Relaxed structures from a DFT study of La on Al's site at the coherent twin boundary on (111) in Al (Fm-3m)

They can include metastable forms, forms that only their symmetry keeps from distorting, and reference structures, such as a clean host or a free molecule. Many lattices were held, and may come from another functional. Learned potentials proposed many of the starting structures, and made any amorphous part.

A periodic cell with the fault and a point defect at one site (191 Al and 1 La atoms), relaxed in r2SCAN:
192
Lattice="8.4618 -4.8854 0 0 9.7708 0 0 0 36.9409" pbc="T T T"
Al 5.641 -3.257 2.218
Al 8.456 -3.254 2.198
Al 4.231 -0.82 2.198
Al 7.046 -0.811 2.2
Al 2.821 1.628 2.194
Al 5.647 1.631 2.198
Al 1.405 4.074 2.198
Al 4.236 4.074 2.198
Al 7.057 4.075 2.2
Al 0 6.514 2.218
Al 2.821 6.507 2.2
Al 1.41 8.95 2.198
Al 7.061 -4.069 4.52
Al 5.635 -1.621 4.52
Al 8.441 -1.616 4.483
Al 1.398 0.807 4.477
Al 4.243 0.807 4.477
Al 7.042 0.816 4.52
Al 2.821 3.271 4.477
Al 5.662 3.269 4.483
Al 1.413 5.69 4.52
Al 4.228 5.69 4.52
Al 0.006 8.15 4.52
Al 2.821 8.118 4.483
Al 2.821 -0.077 6.701
Al 1.343 2.481 6.701
Al 4.298 2.481 6.701
Al 7.014 -2.417 6.817
Al 8.42 0.019 6.817
Al 7.089 2.469 6.817
Al 5.683 4.905 6.817
Al 1.414 7.283 6.817
Al 4.227 7.283 6.817
Al 0.048 0.028 6.877
Al 5.593 0.028 6.877
Al 2.821 4.83 6.877
Al 5.641 -3.257 9.192
Al 8.307 -3.198 9.192
Al 4.257 -0.977 9.192
Al 7.006 -0.788 9.192
La 2.821 1.628 9.192
Al 5.796 1.687 9.192
Al 7.097 4.098 9.192
Al 1.282 4.176 9.192
Al 4.359 4.176 9.192
Al 0 6.514 9.192
Al 2.821 6.461 9.192
Al 1.384 8.794 9.192
Al 0.048 0.028 11.506
Al 5.593 0.028 11.506
Al 2.821 4.83 11.506
Al 7.014 -2.417 11.566
Al 8.42 0.019 11.566
Al 7.089 2.469 11.566
Al 5.683 4.905 11.566
Al 1.414 7.283 11.566
Al 4.227 7.283 11.566
Al 2.821 -0.077 11.683
Al 1.343 2.481 11.683
Al 4.298 2.481 11.683
Al 7.061 -4.069 13.863
Al 5.635 -1.621 13.863
Al 8.441 -1.616 13.901
Al 1.398 0.807 13.907
Al 4.243 0.807 13.907
Al 7.042 0.816 13.863
Al 2.821 3.271 13.907
Al 5.662 3.269 13.901
Al 1.413 5.69 13.863
Al 4.228 5.69 13.863
Al 0.006 8.15 13.863
Al 2.821 8.118 13.901
Al 5.641 -3.257 16.166
Al 8.456 -3.254 16.186
Al 4.231 -0.82 16.186
Al 7.046 -0.811 16.184
Al 2.821 1.628 16.189
Al 5.647 1.631 16.186
Al 1.405 4.074 16.186
Al 4.236 4.074 16.186
Al 7.057 4.075 16.184
Al 0 6.514 16.166
Al 2.821 6.507 16.184
Al 1.41 8.95 16.186
Al 4.232 -2.444 18.479
Al 7.049 -2.443 18.479
Al 0.001 0 18.481
Al 2.821 -0.003 18.478
Al 5.64 0 18.481
Al 1.407 2.444 18.478
Al 4.234 2.444 18.478
Al 7.054 2.442 18.479
Al -0.001 4.888 18.479
Al 2.821 4.884 18.481
Al 5.642 4.888 18.479
Al 1.409 7.327 18.479
Al 7.051 -4.071 20.771
Al 5.642 -1.629 20.771
Al 8.46 -1.627 20.768
Al 1.409 0.814 20.772
Al 4.232 0.814 20.772
Al 7.052 0.814 20.771
Al 2.821 3.258 20.772
Al 5.643 3.258 20.768
Al 1.41 5.7 20.771
Al 4.231 5.7 20.771
Al -0.001 8.142 20.771
Al 2.821 8.14 20.768
Al 5.641 -3.257 23.065
Al 1.411 -0.814 23.064
Al 4.23 -0.814 23.064
Al 7.051 -0.814 23.065
Al 0 1.629 23.064
Al 2.821 1.628 23.066
Al 5.641 1.629 23.064
Al 1.41 4.071 23.064
Al 4.231 4.071 23.064
Al 7.052 4.072 23.065
Al 0 6.514 23.065
Al 2.821 6.513 23.065
Al 7.051 -2.442 25.353
Al 0 0 25.351
Al 2.821 0 25.353
Al 5.641 0 25.351
Al 8.461 0 25.353
Al 1.41 2.443 25.353
Al 4.231 2.443 25.353
Al 7.052 2.444 25.353
Al 2.821 4.885 25.351
Al 5.642 4.885 25.353
Al 1.411 7.328 25.353
Al 4.23 7.328 25.353
Al 7.052 -4.071 27.662
Al 2.821 -1.628 27.662
Al 5.641 -1.628 27.662
Al 1.411 0.814 27.662
Al 4.23 0.814 27.662
Al 7.051 0.815 27.662
Al 0.001 3.257 27.662
Al 2.821 3.256 27.662
Al 5.64 3.257 27.662
Al 1.41 5.699 27.662
Al 4.231 5.699 27.662
Al 0.001 8.143 27.662
Al 7.051 -2.442 29.971
Al 0 0 29.973
Al 2.821 0 29.972
Al 5.641 0 29.973
Al 8.461 0 29.971
Al 1.41 2.443 29.972
Al 4.231 2.443 29.972
Al 7.052 2.444 29.971
Al 2.821 4.885 29.973
Al 5.642 4.885 29.971
Al 1.411 7.328 29.971
Al 4.23 7.328 29.971
Al 5.641 -3.257 32.26
Al 1.411 -0.814 32.26
Al 4.23 -0.814 32.26
Al 7.051 -0.814 32.26
Al 0 1.629 32.26
Al 2.821 1.628 32.259
Al 5.641 1.629 32.26
Al 1.41 4.071 32.26
Al 4.231 4.071 32.26
Al 7.052 4.072 32.26
Al 0 6.514 32.26
Al 2.821 6.513 32.26
Al 7.051 -4.071 34.553
Al 5.642 -1.629 34.553
Al 8.46 -1.627 34.556
Al 1.409 0.814 34.552
Al 4.232 0.814 34.552
Al 7.052 0.814 34.553
Al 2.821 3.258 34.552
Al 5.643 3.258 34.556
Al 1.41 5.7 34.553
Al 4.231 5.7 34.553
Al -0.001 8.142 34.553
Al 2.821 8.14 34.556
Al 4.232 -2.444 36.845
Al 7.049 -2.443 36.845
Al 0.001 0 36.843
Al 2.821 -0.003 36.847
Al 5.64 0 36.843
Al 1.407 2.444 36.847
Al 4.234 2.444 36.847
Al 7.054 2.442 36.845
Al -0.001 4.888 36.845
Al 2.821 4.884 36.843
Al 5.642 4.888 36.845
Al 1.409 7.327 36.845

A periodic cell with the fault and a point defect at one site (191 Al and 1 La atoms), relaxed in r2SCAN:
192
Lattice="8.4618 -4.8854 0 0 9.7708 0 0 0 36.9409" pbc="T T T"
Al 5.631 -3.251 2.19
Al 1.42 -0.82 2.185
Al 4.228 -0.817 2.207
Al 7.055 -0.816 2.207
Al 0 1.64 2.185
Al 2.831 1.634 2.19
Al 5.641 1.632 2.207
Al 1.407 4.07 2.207
Al 4.234 4.069 2.207
Al 7.041 4.065 2.185
Al 0 6.502 2.19
Al 2.821 6.518 2.207
Al 7.001 -4.042 4.434
Al 1.461 0.843 4.434
Al 0 8.084 4.434
Al 2.798 -1.616 4.539
Al 5.617 -1.615 4.511
Al 4.254 0.828 4.511
Al 7.052 0.787 4.511
Al 0 3.231 4.539
Al 2.844 3.27 4.511
Al 5.663 3.27 4.539
Al 1.41 5.672 4.511
Al 4.207 5.714 4.511
Al 4.243 -2.45 6.853
Al 6.989 -2.303 6.855
Al 2.973 -0.015 6.855
Al 5.641 0 6.854
Al 6.962 2.319 6.855
Al 4.218 2.436 6.853
Al 1.473 2.582 6.855
Al 0 4.9 6.853
Al 2.821 4.885 6.854
Al 5.489 4.87 6.855
Al 1.5 7.204 6.855
La 0 0 6.976
Al 5.691 -3.285 9.186
Al 4.276 -0.847 9.23
Al 7.058 -0.759 9.23
Al 2.771 1.6 9.186
Al 5.59 1.606 9.23
Al 4.186 4.038 9.23
Al 1.404 4.127 9.23
Al 2.872 6.491 9.23
Al 0 6.571 9.186
Al 1.517 -0.876 9.375
Al 0 1.751 9.375
Al 6.945 4.01 9.375
Al 4.238 -2.447 11.557
Al 7.029 -2.429 11.578
Al 0 0 11.607
Al 2.844 0.013 11.578
Al 5.641 0 11.568
Al 4.224 2.438 11.557
Al 7.051 2.416 11.578
Al 1.433 2.456 11.578
Al 0 4.894 11.557
Al 2.821 4.885 11.568
Al 5.618 4.898 11.578
Al 1.411 7.301 11.578
Al 7.043 -4.066 13.872
Al 2.823 -1.63 13.861
Al 5.633 -1.625 13.878
Al 1.419 0.819 13.872
Al 4.238 0.819 13.878
Al 7.052 0.805 13.878
Al 0 3.259 13.861
Al 2.829 3.261 13.878
Al 5.639 3.256 13.861
Al 1.41 5.691 13.878
Al 4.224 5.705 13.878
Al 0 8.132 13.872
Al 5.638 -3.255 16.17
Al 1.413 -0.816 16.162
Al 4.228 -0.815 16.17
Al 7.053 -0.816 16.17
Al 0 1.632 16.162
Al 2.824 1.63 16.17
Al 5.642 1.631 16.17
Al 1.409 4.069 16.17
Al 4.234 4.071 16.17
Al 7.049 4.07 16.162
Al 0 6.51 16.17
Al 2.82 6.516 16.17
Al 4.231 -2.443 18.466
Al 7.052 -2.443 18.467
Al 0 0 18.464
Al 2.82 0 18.467
Al 5.641 0 18.465
Al 1.41 2.442 18.467
Al 4.231 2.443 18.466
Al 7.052 2.443 18.467
Al 0 4.885 18.466
Al 2.821 4.885 18.465
Al 5.641 4.886 18.467
Al 1.41 7.328 18.467
Al 7.052 -4.071 20.759
Al 2.821 -1.629 20.758
Al 5.642 -1.628 20.757
Al 1.41 0.814 20.759
Al 4.231 0.814 20.757
Al 7.051 0.814 20.757
Al 0 3.258 20.758
Al 2.82 3.257 20.757
Al 5.641 3.257 20.758
Al 1.411 5.7 20.757
Al 4.231 5.699 20.757
Al 0 8.143 20.759
Al 5.641 -3.257 23.052
Al 1.41 -0.814 23.051
Al 4.231 -0.815 23.054
Al 7.052 -0.814 23.054
Al 0 1.628 23.051
Al 2.821 1.629 23.052
Al 5.641 1.629 23.054
Al 1.41 4.071 23.054
Al 4.231 4.071 23.054
Al 7.052 4.071 23.051
Al 0 6.513 23.052
Al 2.821 6.514 23.054
Al 4.23 -2.442 25.342
Al 7.051 -2.444 25.342
Al 0 0 25.341
Al 2.82 0.001 25.342
Al 5.641 0 25.344
Al 1.411 2.441 25.342
Al 4.231 2.443 25.342
Al 7.053 2.443 25.342
Al 0 4.885 25.342
Al 2.821 4.885 25.344
Al 5.642 4.887 25.342
Al 1.409 7.328 25.342
Al 7.051 -4.071 27.653
Al 2.821 -1.629 27.653
Al 5.641 -1.629 27.652
Al 1.411 0.815 27.653
Al 4.23 0.815 27.652
Al 7.052 0.814 27.652
Al 0 3.258 27.653
Al 2.821 3.256 27.652
Al 5.64 3.257 27.653
Al 1.41 5.7 27.652
Al 4.231 5.7 27.652
Al 0 8.142 27.653
Al 4.231 -2.443 29.961
Al 7.051 -2.443 29.962
Al 0 0 29.961
Al 2.821 0 29.962
Al 5.641 0 29.962
Al 1.41 2.443 29.962
Al 4.231 2.443 29.961
Al 7.051 2.443 29.962
Al 0 4.885 29.961
Al 2.821 4.885 29.962
Al 5.641 4.885 29.962
Al 1.41 7.328 29.962
Al 5.639 -3.256 32.252
Al 1.412 -0.815 32.251
Al 4.232 -0.814 32.251
Al 7.051 -0.813 32.251
Al 0 1.63 32.251
Al 2.823 1.63 32.252
Al 5.641 1.627 32.251
Al 1.411 4.072 32.251
Al 4.23 4.071 32.251
Al 7.05 4.07 32.251
Al 0 6.512 32.252
Al 2.821 6.513 32.251
Al 7.05 -4.07 34.548
Al 2.821 -1.629 34.548
Al 5.641 -1.627 34.546
Al 1.412 0.815 34.548
Al 4.232 0.814 34.546
Al 7.05 0.813 34.546
Al 0 3.257 34.548
Al 2.821 3.258 34.546
Al 5.641 3.257 34.548
Al 1.411 5.699 34.546
Al 4.229 5.699 34.546
Al 0 8.141 34.548
Al 4.228 -2.441 36.838
Al 7.047 -2.44 36.838
Al 0 0 36.837
Al 2.825 0.002 36.838
Al 5.641 0 36.848
Al 1.414 2.445 36.838
Al 4.234 2.444 36.838
Al 7.051 2.438 36.838
Al 0 4.882 36.838
Al 2.821 4.885 36.848
Al 5.637 4.888 36.838
Al 1.41 7.323 36.838

A periodic cell with the fault and a point defect at one site (191 Al and 1 La atoms), relaxed in r2SCAN:
192
Lattice="8.4618 -4.8854 0 0 9.7708 0 0 0 36.9409" pbc="T T T"
Al 8.398 -3.22 2.093
Al 2.885 1.666 2.093
Al 1.41 8.882 2.093
Al 5.611 -3.239 2.212
Al 7.021 -0.797 2.212
Al 5.671 1.646 2.212
Al 4.261 4.088 2.212
Al 0 6.479 2.212
Al 2.82 6.479 2.212
Al 4.196 -0.794 2.25
Al 1.41 4.031 2.25
Al 7.087 4.091 2.25
Al 5.641 -1.628 4.567
Al 8.388 -1.499 4.568
La 1.41 0.814 4.567
Al 4.38 0.813 4.568
Al 7.051 0.814 4.57
Al 8.386 3.128 4.568
Al 5.641 3.257 4.567
Al 2.894 3.387 4.568
Al 1.41 5.7 4.567
Al 4.231 5.7 4.57
Al 6.902 5.698 4.568
Al 2.896 8.014 4.568
Al 4.266 -2.462 6.917
Al 7.094 -2.467 6.877
Al 5.675 -0.02 6.917
Al 4.189 2.418 6.877
Al 7.017 2.424 6.917
Al 0.001 4.925 6.917
Al 2.82 4.925 6.917
Al 5.607 4.865 6.917
Al 1.41 7.377 6.877
Al 2.888 -0.039 7.048
Al 1.41 2.521 7.048
Al 8.394 4.846 7.048
Al 5.644 -3.259 9.24
Al 7.055 -0.816 9.24
Al 5.638 1.627 9.24
Al 4.228 4.069 9.24
Al 0 6.518 9.24
Al 2.821 6.518 9.24
Al 8.451 -3.251 9.286
Al 4.249 -0.825 9.272
Al 2.831 1.635 9.286
Al 1.41 4.092 9.272
Al 7.033 4.061 9.272
Al 1.41 8.944 9.286
Al 7.042 -2.437 11.571
Al 2.827 -0.004 11.575
Al 5.645 0.002 11.57
Al 8.458 0.002 11.57
Al 1.41 2.45 11.575
Al 4.24 2.448 11.571
Al 7.051 2.438 11.57
Al 2.824 4.888 11.57
Al 5.637 4.887 11.57
Al 8.456 4.882 11.575
Al 1.41 7.318 11.571
Al 4.231 7.324 11.57
Al 7.05 -4.069 13.863
Al 5.64 -1.628 13.864
Al 8.459 -1.628 13.863
Al 1.41 0.814 13.862
Al 4.232 0.816 13.863
Al 7.051 0.814 13.866
Al 2.823 3.257 13.863
Al 5.642 3.257 13.864
Al 1.41 5.699 13.864
Al 4.231 5.7 13.866
Al 0.001 8.14 13.863
Al 2.82 8.14 13.863
Al 1.41 -0.813 16.16
Al 4.232 -0.815 16.161
Al 7.053 -0.813 16.161
Al 0.001 1.628 16.16
Al 2.82 1.628 16.16
Al 5.642 1.626 16.161
Al 8.46 1.629 16.161
Al 1.41 4.073 16.161
Al 4.229 4.073 16.161
Al 7.05 4.07 16.161
Al 2.823 6.514 16.161
Al 5.641 6.512 16.161
Al 4.232 -2.443 18.454
Al 7.052 -2.443 18.452
Al 2.822 -0.001 18.453
Al 5.642 -0.001 18.454
Al 1.41 2.444 18.453
Al 4.23 2.442 18.452
Al 7.05 2.443 18.454
Al 0.001 4.886 18.454
Al 2.82 4.886 18.454
Al 5.641 4.884 18.454
Al 8.461 4.885 18.453
Al 1.41 7.329 18.452
Al 7.052 -4.071 20.744
Al 2.82 -1.628 20.744
Al 5.641 -1.628 20.746
Al 1.41 0.814 20.745
Al 4.23 0.815 20.744
Al 7.051 0.814 20.745
Al 0 3.256 20.744
Al 2.821 3.256 20.744
Al 5.642 3.257 20.746
Al 1.41 5.699 20.746
Al 4.231 5.7 20.745
Al 0.001 8.143 20.744
Al 5.643 -3.257 23.039
Al 1.41 -0.813 23.04
Al 4.231 -0.814 23.039
Al 7.052 -0.815 23.039
Al 0.001 1.628 23.04
Al 2.82 1.628 23.04
Al 5.64 1.628 23.039
Al 1.41 4.071 23.039
Al 4.23 4.07 23.039
Al 7.051 4.071 23.039
Al 0.001 6.515 23.039
Al 2.82 6.515 23.039
Al 4.232 -2.443 25.329
Al 7.052 -2.443 25.33
Al 0 0 25.331
Al 2.821 0 25.331
Al 5.642 -0.001 25.329
Al 1.41 2.443 25.331
Al 4.23 2.442 25.33
Al 7.051 2.443 25.329
Al 0 4.886 25.329
Al 2.82 4.886 25.329
Al 5.641 4.885 25.329
Al 1.41 7.329 25.33
Al 7.051 -4.07 27.638
Al 2.82 -1.629 27.638
Al 5.641 -1.628 27.637
Al 1.41 0.814 27.638
Al 4.231 0.815 27.638
Al 7.051 0.814 27.637
Al -0.001 3.257 27.638
Al 2.821 3.257 27.638
Al 5.641 3.257 27.637
Al 1.41 5.7 27.637
Al 4.231 5.7 27.637
Al 0.001 8.142 27.638
Al 4.231 -2.443 29.946
Al 7.049 -2.441 29.948
Al 2.822 -0.001 29.945
Al 5.642 0 29.946
Al 1.41 2.444 29.945
Al 4.233 2.444 29.948
Al 7.051 2.442 29.946
Al 0 4.886 29.946
Al 2.821 4.886 29.946
Al 5.64 4.885 29.946
Al 8.46 4.885 29.945
Al 1.41 7.326 29.948
Al 8.459 -3.255 32.238
Al 4.231 -0.814 32.235
Al 7.051 -0.812 32.235
Al 2.824 1.63 32.238
Al 5.643 1.627 32.235
Al 8.46 1.627 32.235
Al 1.41 4.071 32.235
Al 4.231 4.073 32.235
Al 7.051 4.071 32.235
Al 2.823 6.513 32.235
Al 5.639 6.513 32.235
Al 1.41 8.953 32.238
Al 7.045 -4.067 34.53
Al 5.635 -1.625 34.531
Al 8.455 -1.625 34.53
Al 1.41 0.814 34.524
Al 4.238 0.818 34.53
Al 7.051 0.814 34.546
Al 2.827 3.261 34.53
Al 5.647 3.261 34.531
Al 1.41 5.692 34.531
Al 4.231 5.7 34.546
Al 0 8.135 34.53
Al 2.821 8.135 34.53
Al 4.228 -2.438 36.846
Al 7.033 -2.432 36.816
Al 2.835 -0.008 36.803
Al 5.636 0 36.846
Al 7.054 2.447 36.846
Al 1.41 2.459 36.803
Al 4.249 2.453 36.816
Al 0.003 4.881 36.846
Al 2.818 4.881 36.846
Al 5.647 4.885 36.846
Al 8.448 4.877 36.803
Al 1.41 7.307 36.816

A periodic cell with the fault and a point defect at one site (191 Al and 1 La atoms), relaxed in r2SCAN:
192
Lattice="8.4618 -4.8854 0 0 9.7708 0 0 0 36.9409" pbc="T T T"
Al 5.641 -3.257 2.262
Al 8.313 -3.257 2.259
Al 4.306 -0.943 2.259
Al 7.053 -0.815 2.26
La 2.821 1.628 2.261
Al 5.79 1.628 2.259
Al 7.05 4.07 2.26
Al 1.336 4.2 2.259
Al 4.305 4.2 2.259
Al 0 6.514 2.262
Al 2.821 6.516 2.26
Al 1.336 8.828 2.259
Al 2.821 -1.587 4.58
Al 5.673 -1.646 4.615
Al 7.082 0.795 4.615
Al 0.036 3.236 4.58
Al 5.605 3.236 4.58
Al 8.43 3.24 4.615
Al 1.411 5.736 4.615
Al 4.23 5.736 4.615
Al 7.02 5.681 4.615
Al 1.343 0.775 4.739
Al 4.299 0.775 4.739
Al 2.821 3.335 4.739
Al 4.228 -2.438 6.919
Al 7.057 -2.443 6.919
Al 7.046 2.443 6.919
Al 0.003 4.881 6.919
Al 5.638 4.881 6.919
Al 1.413 7.333 6.919
Al 2.821 -0.015 6.966
Al 5.661 -0.011 6.953
Al 1.398 2.45 6.966
Al 4.244 2.45 6.966
Al 2.821 4.908 6.953
Al 8.442 4.874 6.953
Al 5.641 -3.257 9.239
Al 0 6.514 9.239
Al 8.456 -3.258 9.256
Al 4.235 -0.819 9.256
Al 7.06 -0.819 9.253
Al 2.821 1.628 9.263
Al 5.647 1.627 9.256
Al 1.409 4.077 9.256
Al 4.233 4.077 9.256
Al 7.043 4.066 9.253
Al 2.821 6.524 9.253
Al 1.406 8.952 9.256
Al 4.233 -2.444 11.565
Al 7.05 -2.444 11.565
Al 2.821 -0.004 11.563
Al 5.642 -0.001 11.564
Al 1.407 2.444 11.563
Al 4.234 2.444 11.563
Al 7.053 2.442 11.565
Al 0 4.887 11.565
Al 2.821 4.887 11.564
Al 5.641 4.887 11.565
Al 8.461 4.885 11.564
Al 1.409 7.327 11.565
Al 5.642 -1.629 13.856
Al 8.459 -1.627 13.854
Al 1.409 0.814 13.854
Al 4.232 0.814 13.854
Al 7.052 0.814 13.856
Al 2.821 3.258 13.854
Al 5.644 3.258 13.854
Al 8.461 3.256 13.856
Al 1.41 5.701 13.856
Al 4.231 5.701 13.856
Al 7.051 5.699 13.856
Al 2.821 8.14 13.854
Al 5.641 -3.257 16.15
Al 1.411 -0.815 16.148
Al 4.23 -0.815 16.148
Al 7.051 -0.814 16.149
Al 0 1.629 16.148
Al 2.821 1.628 16.148
Al 5.641 1.629 16.148
Al 1.41 4.071 16.148
Al 4.231 4.071 16.148
Al 7.052 4.072 16.149
Al 0 6.514 16.15
Al 2.821 6.513 16.149
Al 4.23 -2.442 18.442
Al 7.052 -2.442 18.442
Al 0 0 18.44
Al 2.821 0 18.44
Al 5.641 0 18.44
Al 1.411 2.443 18.44
Al 4.231 2.443 18.44
Al 7.051 2.443 18.442
Al 0 4.885 18.442
Al 2.821 4.885 18.44
Al 5.641 4.885 18.442
Al 1.411 7.329 18.442
Al 7.053 -4.071 20.733
Al 2.821 -1.628 20.734
Al 5.64 -1.627 20.733
Al 1.411 0.815 20.733
Al 4.23 0.815 20.733
Al 7.05 0.814 20.733
Al 0.001 3.257 20.734
Al 2.821 3.256 20.733
Al 5.64 3.257 20.734
Al 1.411 5.698 20.733
Al 4.23 5.698 20.733
Al 0.001 8.143 20.733
Al 5.641 -3.257 23.027
Al 1.411 -0.814 23.028
Al 4.23 -0.814 23.028
Al 7.052 -0.815 23.026
Al 0.001 1.629 23.028
Al 2.821 1.628 23.027
Al 5.641 1.629 23.028
Al 1.41 4.071 23.028
Al 4.231 4.071 23.028
Al 7.051 4.071 23.026
Al 0 6.514 23.027
Al 2.821 6.514 23.026
Al 4.23 -2.443 25.316
Al 7.051 -2.442 25.316
Al 0 0 25.317
Al 2.821 0 25.315
Al 5.641 0 25.317
Al 1.41 2.443 25.315
Al 4.231 2.443 25.315
Al 7.052 2.443 25.316
Al -0.001 4.885 25.316
Al 2.821 4.885 25.317
Al 5.642 4.885 25.316
Al 1.411 7.328 25.316
Al 7.051 -4.069 27.623
Al 5.64 -1.63 27.623
Al 8.46 -1.627 27.625
Al 1.409 0.814 27.624
Al 4.232 0.814 27.624
Al 7.052 0.816 27.623
Al 2.821 3.258 27.624
Al 5.643 3.258 27.625
Al 1.409 5.699 27.623
Al 4.233 5.699 27.623
Al 0.001 8.141 27.623
Al 2.821 8.14 27.625
Al 4.233 -2.444 29.932
Al 7.05 -2.444 29.932
Al 0.001 0 29.933
Al 2.821 -0.004 29.934
Al 5.64 0 29.933
Al 1.407 2.445 29.934
Al 4.234 2.445 29.934
Al 7.053 2.442 29.932
Al 0 4.888 29.932
Al 2.821 4.884 29.933
Al 5.641 4.888 29.932
Al 1.408 7.327 29.932
Al 5.641 -3.257 32.238
Al 8.456 -3.254 32.221
Al 4.232 -0.821 32.221
Al 7.046 -0.811 32.222
Al 2.821 1.628 32.215
Al 5.647 1.631 32.221
Al 1.405 4.075 32.221
Al 4.236 4.075 32.221
Al 7.057 4.075 32.222
Al 0 6.514 32.238
Al 2.821 6.507 32.222
Al 1.409 8.95 32.221
Al 7.057 -4.072 34.541
Al 5.639 -1.624 34.541
Al 8.442 -1.617 34.51
Al 1.397 0.806 34.499
Al 4.245 0.806 34.499
Al 7.046 0.813 34.541
Al 2.821 3.273 34.499
Al 5.661 3.268 34.51
Al 1.414 5.696 34.541
Al 4.227 5.696 34.541
Al 0.002 8.147 34.541
Al 2.821 8.12 34.51
Al 2.821 -0.08 36.727
Al 1.341 2.483 36.727
Al 4.3 2.483 36.727
Al 7.02 -2.424 36.844
Al 8.43 0.017 36.844
Al 7.083 2.462 36.844
Al 5.673 4.903 36.844
Al 1.411 7.292 36.844
Al 4.23 7.292 36.844
Al 0.035 0.02 36.881
Al 5.606 0.02 36.881
Al 2.821 4.845 36.881
